Relaxed point defects in SiFe2O4 (Fd-3m)

Each is one defect in a periodic cell, named by the atoms that it adds and removes. Nearby atoms may have rearranged, and its site needn't be the most stable one. Unless it was free, the lattice is the bulk crystal's, which may come from another functional.

One interstitial H atom (Fe8HO16Si4, net moment 1 μB), relaxed in r2SCAN+U with the lattice free:
29
Lattice="8.4072 -0.132 0.186 -12.5466 -3.9243 -0.2122 -25.2799 -7.7123 -8.715" pbc="T T T"
O -35.809 -11.579 -8.868
O -29.353 -9.793 -8.7
Si -28.394 -10.753 -7.755
O -27.442 -9.813 -6.797
Fe -25.28 -9.731 -6.622
O -16.787 -7.793 -6.575
O -23.117 -9.694 -6.547
O -21.177 -7.761 -6.499
Fe -18.96 -7.817 -6.528
Si -22.138 -8.757 -5.585
O -23.068 -7.841 -4.575
O -17.096 -5.639 -4.619
Fe -15.037 -5.933 -4.483
Fe -16.752 -7.732 -4.358
O -6.365 -3.944 -4.199
O -12.416 -6.127 -4.036
H -13.155 -5.974 -3.381
Si -7.238 -3.074 -3.132
O -14.408 -5.883 -2.275
O -12.587 -3.999 -2.161
Fe -10.444 -3.979 -2.245
O -8.235 -4.018 -2.24
O -6.318 -2.102 -2.193
Fe -4.131 -2.069 -2.211
Si -0.999 -1.026 -1.002
Fe -6.266 -1.967 -0.112
O -0.055 -2.005 -0.063
O 6.402 -0.212 0.091
Fe 4.21 -0.096 0.086
